Relaxed structures: amorphous In61Sn27Ga12 oxide

A learned potential made each cell by melting and quenching, and DFT then relaxed it at 0 K.

A cell of the glass, with its volume free (Ga4In24O64Sn11), relaxed in r2SCAN+rVV10:
103
Lattice="10.8907 0 0 0 10.8907 0 0 0 10.8907" pbc="T T T"
O 5.989 3.492 0.407
O 10.873 0.098 0.519
O 5.556 0.783 0.48
Sn 4.544 7.691 0.55
O 9.143 7.748 0.496
In 0.268 7.372 0.579
O 8.768 2.548 0.661
In 10.404 4.057 0.746
Sn 4.333 2.372 0.938
In 2.01 10.606 0.907
O 1.054 5.39 0.997
Ga 2.849 5.155 1.185
O 6.241 8.649 1.158
O 8.222 10.641 1.341
O 3.637 9.26 1.544
O 7.155 5.585 1.735
In 9.932 0.987 2.143
In 7.495 3.537 2.089
O 3.619 6.677 2.112
In 5.31 10.453 2.131
O 3.607 1.058 2.347
O 3.657 3.815 2.306
O 9.683 4.767 2.589
O 0.505 7.551 2.648
Ga 8.253 9.623 2.842
O 1.596 10.206 2.939
O 0.76 2.035 3.07
O 8.363 7.832 3.062
In 2.465 8.257 3.119
O 8.825 2.35 3.396
O 6.071 2.638 3.356
Sn 6.799 6.65 3.388
O 6.765 10.547 3.649
O 9.658 10.457 3.641
Sn 9.918 6.53 3.651
Sn 2.277 0.944 3.969
In 10.47 3.509 4.201
Sn 4.541 3.745 4.175
O 5.492 5.469 4.197
O 5.558 8.042 4.182
O 8.162 5.76 4.653
O 4.009 10.382 4.663
O 0.315 5.45 4.838
In 7.488 1.842 4.9
O 3.533 2.202 5.122
O 10.028 7.937 5.101
O 3.3 4.984 5.237
O 2.6 7.96 5.206
Sn 5.917 9.717 5.294
In 10.285 10.083 5.517
O 1.419 10.799 5.593
O 0.737 2.686 5.723
In 4.478 6.69 5.723
O 8.665 3.326 6.005
O 5.853 3.465 5.972
In 0.785 7.238 6.096
O 6.206 0.728 6.166
O 9.099 0.753 6.26
O 7.624 9.38 6.316
Sn 3.017 9.805 6.355
In 1.928 4.184 6.508
Sn 7.473 4.836 6.569
O 6.557 6.64 6.674
O 4.79 8.783 6.731
Sn 4.748 2.024 6.956
In 8.596 7.701 7.009
In 10.224 2.283 7.206
O 9.283 5.753 7.287
O 10.366 8.865 7.286
O 1.617 6.034 7.456
O 3.678 0.401 7.603
In 7.762 0.158 7.823
O 1.992 8.848 7.772
O 3.432 3.327 7.91
O 4.147 6.443 7.948
O 0.5 3.799 8.234
In 5.798 7.854 8.448
O 6.707 4.471 8.517
O 0.558 0.941 8.576
O 5.851 1.72 8.667
Ga 10.479 5.386 8.671
O 8.826 1.982 8.797
Sn 2.455 7.288 8.933
O 7.831 7.69 9.019
In 0.325 9.706 8.957
O 6.498 9.923 9.074
In 1.98 2.487 9.33
In 4.705 4.823 9.276
O 0.423 6.875 9.422
O 9.244 10.428 9.368
In 4.703 10.886 9.518
O 4.145 8.706 9.66
In 7.3 2.888 9.804
Ga 10.122 1.232 10.058
O 9.274 4.915 10.079
O 5.757 6.457 10.295
O 3.065 1.035 10.484
O 3.195 6.324 10.506
O 1.489 8.892 10.532
O 3.352 3.755 10.623
In 7.945 9.338 10.63
O 0.465 2.544 10.729
In 7.82 6.286 10.673

A cell of the glass, with its volume free (Ga5In23O62Sn10), relaxed in r2SCAN+rVV10:
100
Lattice="11.0857 0 0 0 11.0857 0 0 0 11.0857" pbc="T T T"
O 1.525 7.943 0.002
O 1.075 2.065 0.111
In 8.455 9.932 0.165
O 4.839 10.392 0.407
Ga 2.532 6.134 0.587
O 3.647 4.545 0.725
O 4.117 7.399 0.673
Ga 2.557 3.05 0.865
O 0.923 4.4 0.885
O 7.104 8.532 0.949
O 7.318 0.289 1.222
In 10.788 0.989 1.193
O 1.497 10.509 1.163
O 10.048 9.132 1.266
O 9.415 2.516 1.377
In 5.548 4.496 1.472
O 5.625 2.431 1.659
Sn 10.027 4.414 1.852
In 5.943 9.864 2.099
In 7.649 2.058 2.412
O 2.319 6.237 2.43
O 8.041 4.451 2.532
O 10.601 6.206 2.587
O 2.907 2.416 2.665
O 5.529 5.94 2.941
In 9.822 8.099 3.006
O 3.449 9.32 3.071
Sn 1.647 10.23 3.085
O 0.078 0.597 3.211
In 3.948 7.294 3.234
O 5.455 0.291 3.426
O 0.082 3.817 3.413
Sn 4.667 2.085 3.617
Ga 7.197 5.637 3.73
O 8.086 7.248 3.757
O 0.598 8.729 3.799
Sn 1.057 5.581 3.899
O 5.731 8.675 3.931
O 6.107 3.342 4.022
In 1.325 2.328 4.138
O 8.399 1.662 4.279
O 8.819 9.709 4.264
O 2.434 0.334 4.505
O 2.595 6.781 4.886
In 4.489 10.277 4.949
In 9.786 0.296 5.007
O 2.114 4.149 5.05
Sn 7.404 8.609 5.127
O 10.962 6.439 5.394
O 4.482 1.43 5.548
In 7.69 3.19 5.5
O 7.292 5.278 5.552
O 0.31 1.534 5.742
In 1.09 8.12 5.752
O 9.588 3.773 6.192
O 3.007 9.46 6.259
O 6.139 9.723 6.339
In 3.132 5.343 6.445
O 0.026 9.805 6.428
In 1.707 0.106 6.574
In 9.447 5.768 6.74
O 4.659 6.872 6.731
O 8.168 7.592 6.674
O 8.999 0.678 7.102
O 6.727 2.481 7.181
Sn 4.726 2.148 7.39
In 10.618 2.519 7.444
In 6.505 6.32 7.386
O 4.381 4.082 7.456
O 2.032 7.195 7.487
Ga 3.611 8.197 7.498
O 3.035 1.162 7.829
O 0.421 0.719 8.243
O 7.889 5.12 8.234
In 10.061 10.302 8.293
In 6.116 9.661 8.438
O 10.727 5.596 8.482
Sn 7.705 1.391 8.564
O 5.653 0.706 8.717
O 1.157 3.12 8.706
O 6.647 7.715 9.006
O 4.22 8.936 9.024
O 9.219 2.704 9.065
In 0.803 7.226 9.154
O 7.935 10.496 9.224
Sn 1.915 1.23 9.541
O 10.465 8.668 9.46
O 1.819 10.295 9.766
Sn 8.034 4.192 9.94
O 1.988 5.663 9.929
Sn 0.401 4.393 9.996
O 6.916 2.516 10.158
O 3.521 1.991 10.602
O 10.19 11.017 10.614
O 9.648 4.847 10.936
In 5.994 7.254 10.862
In 3.222 9.271 10.936
In 5.43 1.217 10.963
O 6.657 5.272 10.986
Ga 0.331 9.482 11.011

A cell of the glass, with its volume free (Ga5In23O62Sn10), relaxed in r2SCAN+rVV10:
100
Lattice="11.0074 0 0 0 11.0074 0 0 0 11.0074" pbc="T T T"
Ga 1.064 2.751 0.042
O 3.903 6.607 0.13
O 1.194 4.572 0.471
O 6.932 6.719 0.673
In 3.432 8.521 0.671
O 9.668 7.219 0.871
O 0.169 10.49 0.887
O 4.524 2.249 1.164
O 8.176 9.718 1.204
O 8.023 1.915 1.364
In 0.194 8.407 1.426
In 6.329 3.051 1.79
In 8.505 5.691 1.828
O 1.297 2.345 1.891
In 6.762 8.344 2.003
O 4.795 8.768 2.306
O 2.079 8.904 2.327
In 8.625 0.312 2.433
O 3.166 0.278 2.473
Sn 1.051 4.363 2.53
In 1.106 0.209 2.644
O 3.099 4.118 2.839
O 10.17 4.97 2.839
Sn 3.616 2.169 2.945
O 7.485 4.26 2.994
O 1.656 6.239 3.236
O 10.345 0.792 3.379
O 5.335 5.888 3.429
O 10.408 8.42 3.431
O 7.883 7.204 3.509
Sn 3.52 9.582 3.623
O 5.466 2.43 3.713
O 7.612 9.739 3.766
Sn 3.484 5.803 3.946
O 7.818 1.224 4.311
O 0.721 3.65 4.426
Ga 6.61 6.412 4.616
In 0.994 7.876 4.62
Ga 8.952 8.636 4.578
O 1.776 10.1 4.599
O 3.272 7.763 4.733
O 4.819 10.612 4.685
O 2.924 1.811 4.818
In 7.137 3.184 4.817
Ga 6.617 10.892 4.799
In 9.942 4.763 4.906
In 9.795 1.086 5.321
O 7.693 5.225 5.575
O 3.209 4.823 5.685
O 10.169 9.952 5.677
O 9.179 3.079 5.82
O 10.861 6.386 5.771
Sn 1.873 3.133 5.951
O 5.643 7.277 5.974
In 4.275 1.048 6.313
O 8.268 8.301 6.312
O 6.266 0.369 6.546
O 0.643 1.497 6.47
In 1.31 10.392 6.624
O 1.413 8.21 6.728
O 6.277 3.031 6.86
In 3.49 7.908 6.864
O 8.987 0.792 7.319
O 3.32 2.632 7.342
O 0.672 4.12 7.301
Ga 0.8 6.111 7.349
O 3.456 10.329 7.324
In 7.479 4.681 7.6
Sn 6.736 7.738 7.577
In 9.395 9.675 7.624
In 4.051 4.597 7.659
Sn 7.174 1.462 7.975
In 10.432 2.462 7.978
O 2.622 6.206 7.99
O 5.754 5.656 8.312
O 7.076 9.625 8.339
O 8.149 6.514 8.444
O 4.871 8.199 8.377
O 0.253 10.469 8.404
O 8.419 3.125 8.524
O 5.251 1.078 8.877
Sn 4.774 10.1 9.031
O 0.117 6.212 9.067
O 9.249 8.759 9.579
O 3.715 4.33 9.734
O 7.884 0.838 9.795
Sn 9.445 6.68 9.992
O 2.195 1.632 10.146
O 10.556 2.332 10.077
In 1.258 10.69 10.142
In 4.175 2.366 10.162
In 2.105 6.003 10.174
Sn 7.727 9.926 10.298
O 3.218 10.038 10.258
In 5.552 5.574 10.511
In 8.546 2.864 10.628
O 6.361 3.631 10.712
O 5.813 9.577 10.718
O 8.96 4.902 10.865
O 1.487 7.925 10.856

A cell of the glass, with its volume free (Ga4In24O64Sn11), relaxed in r2SCAN+rVV10:
103
Lattice="10.9653 0 0 0 10.9653 0 0 0 10.9653" pbc="T T T"
O 5.84 1.063 0.128
O 3.887 6.962 0.076
O 8.622 9.841 0.141
O 0.212 10.92 0.134
O 8.437 1.608 0.315
In 4.382 10.517 0.509
O 0.99 5.664 0.552
In 5.425 5.631 0.83
O 9.363 7.348 0.845
Sn 1.384 1.416 1.149
O 6.096 9.413 1.1
O 2.707 3.123 1.219
O 8.7 4.789 1.24
O 0.171 3.003 1.344
In 7.374 0.17 1.535
Sn 2.314 7.611 1.467
In 10.181 9.239 1.536
In 9.098 2.87 1.734
In 4.835 2.634 1.801
O 6.811 6.993 1.969
Sn 1.29 4.588 2.22
O 4.168 0.658 2.279
O 3.541 9.014 2.278
O 5.32 4.531 2.486
O 2.788 6.013 2.531
Sn 8.744 6.308 2.551
O 0.885 8.553 2.602
O 6.673 1.874 2.835
O 9.185 10.667 2.828
In 5.491 8.355 2.934
O 1.254 0.73 3.02
O 10.749 5.777 3.058
O 9.171 8.104 3.405
O 6.459 10.151 3.638
O 9.347 2.36 3.674
O 4.223 2.612 4.024
O 1.945 4.026 3.998
In 2.134 9.809 3.954
Sn 5.238 0.809 4.06
In 4.052 4.929 4.075
O 8.128 5.244 4.108
Ga 10.258 0.785 4.249
Ga 8.21 9.482 4.239
In 7.557 3.188 4.546
O 4.984 6.949 4.451
In 0.273 7.192 4.527
In 2.286 2.047 4.551
O 2.151 8.006 4.992
O 0.264 10.155 4.997
O 3.564 0.085 5.058
O 5.966 4.343 5.358
In 6.877 6.279 5.379
O 8.835 10.861 5.418
O 0.439 1.738 5.487
O 7.232 8.409 5.472
O 6.192 1.631 5.645
O 9.85 7.968 5.994
O 3.558 5.162 6.156
O 8.587 2.509 6.281
O 0.592 5.945 6.29
In 3.612 7.28 6.252
O 2.79 2.528 6.615
In 4.814 3.388 6.829
Sn 10.266 9.801 6.765
Sn 7.683 0.82 6.853
O 4.597 8.945 6.91
In 1.765 4.431 7.041
O 8.773 5.393 7.036
Ga 1.008 1.478 7.244
In 4.043 10.963 7.332
O 6.287 6.751 7.352
Sn 6.607 8.832 7.377
O 6.095 10.815 7.514
Sn 10.237 6.835 7.61
O 2.064 0.067 7.831
In 9.473 3.49 7.808
O 8.421 9.871 7.79
O 10.446 0.502 7.979
O 0.49 3.056 8.068
O 0.239 8.694 8.183
O 6.336 3.892 8.252
O 3.162 7.217 8.344
O 4.665 1.905 8.541
Sn 7.398 5.593 8.601
O 7.982 1.591 8.723
O 2.868 4.453 8.903
O 0.205 5.681 8.942
O 8.785 7.102 9.096
O 6.124 8.652 9.331
Ga 4.398 8.02 9.436
In 1.511 9.86 9.514
O 8.67 4.23 9.576
Sn 6.396 2.389 9.672
O 3.631 9.682 9.749
In 9.337 0.311 9.801
In 2.058 6.194 9.755
In 3.305 2.825 9.973
O 6.59 6.224 10.292
In 9.91 5.656 10.634
O 2.664 0.936 10.667
O 5.193 3.606 10.839
O 1.378 8.172 10.765
In 7.477 8.083 10.867
